Relaxed structures: Cr2NiB2

In Cr2NiB2, one Ni atom in 7 was replaced by Co or Pt. All runs used one cell of 35 atoms, in which the atoms and the lattice relaxed.

Cr2NiB2 (Immm), relaxed in r2SCAN+rVV10:
{"group": "Immm", "cell": {"a": 3.025, "b": 4.34, "c": 6.568}, "sites": [["B", "4g", 0, 0.3005, 0], ["Cr", "4i", 0, 0, 0.302], ["Ni", "2b", 0, 0.5, 0.5]]}

Cr2NiB2 (Immm), relaxed in HSE06:
{"group": "Immm", "cell": {"a": 2.999, "b": 4.338, "c": 6.563}, "sites": [["B", "4g", 0, 0.3018, 0], ["Cr", "4i", 0, 0, 0.3029], ["Ni", "2b", 0, 0.5, 0.5]]}

Co substituting for Ni in Cr2NiB2 (Immm), 1 in 7, relaxed in r2SCAN:
{"group": "C2/m", "cell": {"a": 13.392, "b": 6.583, "c": 7.451, "beta": 112.65}, "sites": [["B", "4i", 0.0142, 0.5, 0.2439], ["B", "4i", 0.0569, 0, 0.4714], ["B", "4i", 0.0859, 0, 0.9567], ["B", "4i", 0.1281, 0.5, 0.1865], ["B", "4i", 0.1565, 0.5, 0.6707], ["B", "4i", 0.1994, 0, 0.8998], ["B", "4i", 0.2292, 0, 0.3857], ["Co", "2d", 0, 0.5, 0.5], ["Cr", "4g", 0, 0.3028, 0], ["Cr", "8j", 0.071, 0.199, 0.7128], ["Cr", "8j", 0.1427, 0.3024, 0.4287], ["Cr", "8j", 0.2145, 0.1974, 0.1432], ["Ni", "4i", 0.0715, 0, 0.2141], ["Ni", "4i", 0.1432, 0.5, 0.9298], ["Ni", "4i", 0.2143, 0, 0.643]]}

Co substituting for Ni in Cr2NiB2 (Immm), 1 in 7, relaxed in PBEsol:
{"group": "C2/m", "cell": {"a": 13.354, "b": 6.559, "c": 7.437, "beta": 112.58}, "sites": [["B", "4i", 0.014, 0, 0.744], ["B", "4i", 0.0572, 0.5, 0.9713], ["B", "4i", 0.0857, 0.5, 0.4567], ["B", "4i", 0.1283, 0, 0.6863], ["B", "4i", 0.1563, 0, 0.1708], ["B", "4i", 0.1996, 0.5, 0.3996], ["B", "4i", 0.229, 0.5, 0.8858], ["Co", "2a", 0, 0, 0], ["Cr", "4h", 0, 0.1971, 0.5], ["Cr", "8j", 0.0709, 0.3013, 0.2127], ["Cr", "8j", 0.1427, 0.1975, 0.9288], ["Cr", "8j", 0.2145, 0.3027, 0.6431], ["Ni", "4i", 0.0715, 0.5, 0.7141], ["Ni", "4i", 0.1432, 0, 0.4297], ["Ni", "4i", 0.2144, 0.5, 0.143]]}

Co substituting for Ni in Cr2NiB2 (Immm), 1 in 7, relaxed in r2SCAN+rVV10:
{"group": "C2/m", "cell": {"a": 13.366, "b": 6.568, "c": 7.44, "beta": 112.62}, "sites": [["B", "4i", 0.0141, 0, 0.7439], ["B", "4i", 0.057, 0.5, 0.9713], ["B", "4i", 0.0858, 0.5, 0.4568], ["B", "4i", 0.1282, 0, 0.6864], ["B", "4i", 0.1564, 0, 0.1707], ["B", "4i", 0.1995, 0.5, 0.3998], ["B", "4i", 0.2291, 0.5, 0.8858], ["Co", "2a", 0, 0, 0], ["Cr", "4h", 0, 0.1974, 0.5], ["Cr", "8j", 0.071, 0.3008, 0.2128], ["Cr", "8j", 0.1427, 0.1979, 0.9287], ["Cr", "8j", 0.2145, 0.3024, 0.6432], ["Ni", "4i", 0.0715, 0.5, 0.7141], ["Ni", "4i", 0.1432, 0, 0.4297], ["Ni", "4i", 0.2143, 0.5, 0.143]]}

Co substituting for Ni in Cr2NiB2 (Immm), 1 in 7, relaxed in HSE06:
{"group": "C2/m", "cell": {"a": 13.352, "b": 6.558, "c": 7.398, "beta": 112.92}, "sites": [["B", "4i", 0.0143, 0, 0.7441], ["B", "4i", 0.0566, 0.5, 0.9714], ["B", "4i", 0.0861, 0.5, 0.4567], ["B", "4i", 0.1278, 0, 0.6871], ["B", "4i", 0.1565, 0, 0.1703], ["B", "4i", 0.1991, 0.5, 0.3999], ["B", "4i", 0.2297, 0.5, 0.8858], ["Co", "2a", 0, 0, 0], ["Cr", "4h", 0, 0.1964, 0.5], ["Cr", "8j", 0.0708, 0.3013, 0.2129], ["Cr", "8j", 0.1426, 0.1971, 0.9287], ["Cr", "8j", 0.2146, 0.3032, 0.6432], ["Ni", "4i", 0.0716, 0.5, 0.714], ["Ni", "4i", 0.1433, 0, 0.43], ["Ni", "4i", 0.2142, 0.5, 0.1431]]}

Pt substituting for Ni in Cr2NiB2 (Immm), 1 in 7, relaxed in r2SCAN:
{"group": "C2/m", "cell": {"a": 13.532, "b": 6.631, "c": 7.514, "beta": 112.78}, "sites": [["B", "4i", 0.0167, 0, 0.7325], ["B", "4i", 0.0564, 0.5, 0.9714], ["B", "4i", 0.0866, 0.5, 0.4598], ["B", "4i", 0.1303, 0, 0.6841], ["B", "4i", 0.1647, 0, 0.1767], ["B", "4i", 0.2007, 0.5, 0.403], ["B", "4i", 0.2266, 0.5, 0.8861], ["Cr", "4h", 0, 0.1985, 0.5], ["Cr", "8j", 0.0736, 0.3087, 0.221], ["Cr", "8j", 0.1467, 0.1988, 0.9264], ["Cr", "8j", 0.2134, 0.3021, 0.6424], ["Ni", "4i", 0.071, 0.5, 0.7142], ["Ni", "4i", 0.1429, 0, 0.4277], ["Ni", "4i", 0.2131, 0.5, 0.1437], ["Pt", "2a", 0, 0, 0]]}

Pt substituting for Ni in Cr2NiB2 (Immm), 1 in 7, relaxed in PBEsol:
{"group": "C2/m", "cell": {"a": 13.488, "b": 6.604, "c": 7.5, "beta": 112.69}, "sites": [["B", "4i", 0.0165, 0, 0.7328], ["B", "4i", 0.0566, 0.5, 0.9713], ["B", "4i", 0.0863, 0.5, 0.4598], ["B", "4i", 0.1305, 0, 0.684], ["B", "4i", 0.1645, 0, 0.1766], ["B", "4i", 0.201, 0.5, 0.4029], ["B", "4i", 0.2264, 0.5, 0.8862], ["Cr", "4h", 0, 0.1984, 0.5], ["Cr", "8j", 0.0737, 0.3085, 0.2211], ["Cr", "8j", 0.1464, 0.1987, 0.9265], ["Cr", "8j", 0.2133, 0.3021, 0.6421], ["Ni", "4i", 0.071, 0.5, 0.7142], ["Ni", "4i", 0.1428, 0, 0.4275], ["Ni", "4i", 0.2132, 0.5, 0.1437], ["Pt", "2a", 0, 0, 0]]}

Pt substituting for Ni in Cr2NiB2 (Immm), 1 in 7, relaxed in r2SCAN+rVV10:
{"group": "C2/m", "cell": {"a": 13.503, "b": 6.615, "c": 7.503, "beta": 112.74}, "sites": [["B", "4i", 0.0165, 0.5, 0.2325], ["B", "4i", 0.0565, 0, 0.4714], ["B", "4i", 0.0865, 0, 0.9598], ["B", "4i", 0.1304, 0.5, 0.1841], ["B", "4i", 0.1647, 0.5, 0.6768], ["B", "4i", 0.2008, 0, 0.9029], ["B", "4i", 0.2265, 0, 0.3862], ["Cr", "4g", 0, 0.3012, 0], ["Cr", "8j", 0.0736, 0.1916, 0.7211], ["Cr", "8j", 0.1466, 0.301, 0.4264], ["Cr", "8j", 0.2134, 0.1982, 0.1423], ["Ni", "4i", 0.071, 0, 0.2142], ["Ni", "4i", 0.1429, 0.5, 0.9277], ["Ni", "4i", 0.2131, 0, 0.6437], ["Pt", "2d", 0, 0.5, 0.5]]}

Pt substituting for Ni in Cr2NiB2 (Immm), 1 in 7, relaxed in HSE06:
{"group": "C2/m", "cell": {"a": 13.508, "b": 6.613, "c": 7.458, "beta": 113.15}, "sites": [["B", "4i", 0.0168, 0, 0.732], ["B", "4i", 0.0561, 0.5, 0.9714], ["B", "4i", 0.087, 0.5, 0.4596], ["B", "4i", 0.13, 0, 0.6842], ["B", "4i", 0.1652, 0, 0.1768], ["B", "4i", 0.2, 0.5, 0.403], ["B", "4i", 0.2269, 0.5, 0.8861], ["Cr", "4h", 0, 0.1975, 0.5], ["Cr", "8j", 0.0731, 0.31, 0.22], ["Cr", "8j", 0.1473, 0.1977, 0.9263], ["Cr", "8j", 0.2131, 0.3029, 0.6428], ["Ni", "4i", 0.0711, 0.5, 0.714], ["Ni", "4i", 0.1432, 0, 0.428], ["Ni", "4i", 0.213, 0.5, 0.1439], ["Pt", "2a", 0, 0, 0]]}
